Relaxed structures: Ti3Fe5RuSi3

In Ti3Fe5RuSi3, a fraction x of the Si atoms was replaced by Ge. Every composition used one cell of 12 atoms with 3 of these sites, and the atoms and the lattice relaxed.

Ti3Fe5RuSi3 (Imm2), relaxed in HSE06 (our DFT code):
{"group": "Imm2", "cell": {"a": 4.02, "b": 12.058, "c": 5.691}, "sites": [["Fe", "2b", 0, 0.5, 0.7517], ["Fe", "4d", 0, 0.1669, 0.25], ["Fe", "4d", 0, 0.1677, 0.749], ["Ru", "2b", 0, 0.5, 0.2502], ["Si", "2a", 0, 0, 0.4951], ["Si", "4d", 0, 0.3312, 0.5022], ["Ti", "2a", 0, 0, 0.0099], ["Ti", "4d", 0, 0.3301, 0.9953]]}

Ti3Fe5RuSi3 (Imm2), relaxed in BEEF-vdW (VASP):
{"group": "Imm2", "cell": {"a": 4.067, "b": 12.199, "c": 5.758}, "sites": [["Fe", "2b", 0, 0.5, 0.7515], ["Fe", "4d", 0, 0.1668, 0.25], ["Fe", "4d", 0, 0.1674, 0.7492], ["Ru", "2b", 0, 0.5, 0.25], ["Si", "2a", 0, 0, 0.4939], ["Si", "4d", 0, 0.331, 0.5028], ["Ti", "2a", 0, 0, 0.0097], ["Ti", "4d", 0, 0.3301, 0.9955]]}

Ti3Fe5RuSi2Ge (Cm), relaxed in PBEsol (our DFT code):
{"group": "Cm", "cell": {"a": 13.401, "b": 4.037, "c": 5.722, "beta": 115.21}, "sites": [["Fe", "2a", 0.001, 0.5, 0.2533], ["Fe", "2a", 0.0017, 0.5, 0.7492], ["Fe", "2a", 0.1648, 0, 0.9177], ["Fe", "2a", 0.3334, 0.5, 0.0886], ["Fe", "2a", 0.3341, 0.5, 0.5783], ["Ge", "2a", 0.3361, 0, 0.8397], ["Ru", "2a", 0.1649, 0, 0.4125], ["Si", "2a", 0.1665, 0.5, 0.1599], ["Si", "2a", 0.4977, 0.5, 0.5006], ["Ti", "2a", 0.1665, 0.5, 0.6757], ["Ti", "2a", 0.3364, 0, 0.3326], ["Ti", "2a", 0.4969, 0.5, 0.992]]}

Ti3Fe5RuSi2Ge (Cm), relaxed in r2SCAN (our DFT code):
{"group": "Cm", "cell": {"a": 13.45, "b": 4.052, "c": 5.742, "beta": 115.21}, "sites": [["Fe", "2a", 0.1657, 0, 0.4216], ["Fe", "2a", 0.1666, 0, 0.9114], ["Fe", "2a", 0.3353, 0.5, 0.0822], ["Fe", "2a", 0.4982, 0, 0.2509], ["Fe", "2a", 0.4992, 0, 0.7469], ["Ge", "2a", 0.164, 0.5, 0.1605], ["Ru", "2a", 0.3351, 0.5, 0.5874], ["Si", "2a", 0.0023, 0, 0.4995], ["Si", "2a", 0.3335, 0, 0.8398], ["Ti", "2a", 0.0029, 0, 0.0075], ["Ti", "2a", 0.1637, 0.5, 0.6674], ["Ti", "2a", 0.3336, 0, 0.3248]]}

Ti3Fe5RuSi2Ge (Cm), relaxed in BEEF-vdW (VASP):
{"group": "Cm", "cell": {"a": 13.563, "b": 4.086, "c": 5.791, "beta": 115.2}, "sites": [["Fe", "2a", 0.0011, 0.5, 0.2535], ["Fe", "2a", 0.0018, 0.5, 0.7491], ["Fe", "2a", 0.1647, 0, 0.9179], ["Fe", "2a", 0.3334, 0.5, 0.0889], ["Fe", "2a", 0.334, 0.5, 0.578], ["Ge", "2a", 0.336, 0, 0.8395], ["Ru", "2a", 0.1648, 0, 0.4122], ["Si", "2a", 0.1665, 0.5, 0.16], ["Si", "2a", 0.4978, 0.5, 0.5006], ["Ti", "2a", 0.1664, 0.5, 0.6755], ["Ti", "2a", 0.3364, 0, 0.3327], ["Ti", "2a", 0.4971, 0.5, 0.9922]]}

Ti3Fe5RuSiGe2 (Cm), relaxed in PBEsol (our DFT code):
{"group": "Cm", "cell": {"a": 13.454, "b": 4.062, "c": 5.752, "beta": 115.24}, "sites": [["Fe", "2a", 0.1646, 0, 0.9131], ["Fe", "2a", 0.3356, 0.5, 0.0883], ["Fe", "2a", 0.3357, 0.5, 0.5824], ["Fe", "2a", 0.4995, 0, 0.2547], ["Fe", "2a", 0.4998, 0, 0.7444], ["Ge", "2a", 0.1665, 0.5, 0.1582], ["Ge", "2a", 0.3365, 0, 0.8404], ["Ru", "2a", 0.1648, 0, 0.4175], ["Si", "2a", 0.4973, 0.5, 0.5006], ["Ti", "2a", 0.1665, 0.5, 0.675], ["Ti", "2a", 0.3364, 0, 0.333], ["Ti", "2a", 0.497, 0.5, 0.9925]]}

Ti3Fe5RuSiGe2 (Cm), relaxed in r2SCAN (our DFT code):
{"group": "Cm", "cell": {"a": 13.509, "b": 4.077, "c": 5.774, "beta": 115.24}, "sites": [["Fe", "2a", 0.1645, 0, 0.9132], ["Fe", "2a", 0.3356, 0.5, 0.0883], ["Fe", "2a", 0.336, 0.5, 0.5825], ["Fe", "2a", 0.4992, 0, 0.2544], ["Fe", "2a", 0.4998, 0, 0.7443], ["Ge", "2a", 0.1665, 0.5, 0.1586], ["Ge", "2a", 0.3363, 0, 0.8401], ["Ru", "2a", 0.1647, 0, 0.4176], ["Si", "2a", 0.4974, 0.5, 0.5005], ["Ti", "2a", 0.1663, 0.5, 0.6745], ["Ti", "2a", 0.3364, 0, 0.3332], ["Ti", "2a", 0.4971, 0.5, 0.9928]]}

Ti3Fe5RuGe3 (Imm2), relaxed in PBEsol (our DFT code):
{"group": "Imm2", "cell": {"a": 4.08, "b": 12.238, "c": 5.777}, "sites": [["Fe", "2b", 0, 0.5, 0.7503], ["Fe", "4d", 0, 0.1669, 0.2499], ["Fe", "4d", 0, 0.167, 0.75], ["Ge", "2a", 0, 0, 0.4914], ["Ge", "4d", 0, 0.3303, 0.504], ["Ru", "2b", 0, 0.5, 0.2501], ["Ti", "2a", 0, 0, 0.0079], ["Ti", "4d", 0, 0.3305, 0.9963]]}

Ti3Fe5RuGe3 (Imm2), relaxed in r2SCAN (our DFT code):
{"group": "Imm2", "cell": {"a": 4.096, "b": 12.289, "c": 5.801}, "sites": [["Fe", "2b", 0, 0.5, 0.7505], ["Fe", "4d", 0, 0.1669, 0.2499], ["Fe", "4d", 0, 0.1673, 0.7498], ["Ge", "2a", 0, 0, 0.4917], ["Ge", "4d", 0, 0.3304, 0.5038], ["Ru", "2b", 0, 0.5, 0.2503], ["Ti", "2a", 0, 0, 0.0075], ["Ti", "4d", 0, 0.3306, 0.9965]]}

Ti3Fe5RuGe3 (Imm2), relaxed in BEEF-vdW (VASP):
{"group": "Imm2", "cell": {"a": 4.134, "b": 12.403, "c": 5.854}, "sites": [["Fe", "2b", 0, 0.5, 0.7504], ["Fe", "4d", 0, 0.1669, 0.2499], ["Fe", "4d", 0, 0.1669, 0.7499], ["Ge", "2a", 0, 0, 0.4916], ["Ge", "4d", 0, 0.3304, 0.5039], ["Ru", "2b", 0, 0.5, 0.2502], ["Ti", "2a", 0, 0, 0.0077], ["Ti", "4d", 0, 0.3306, 0.9964]]}
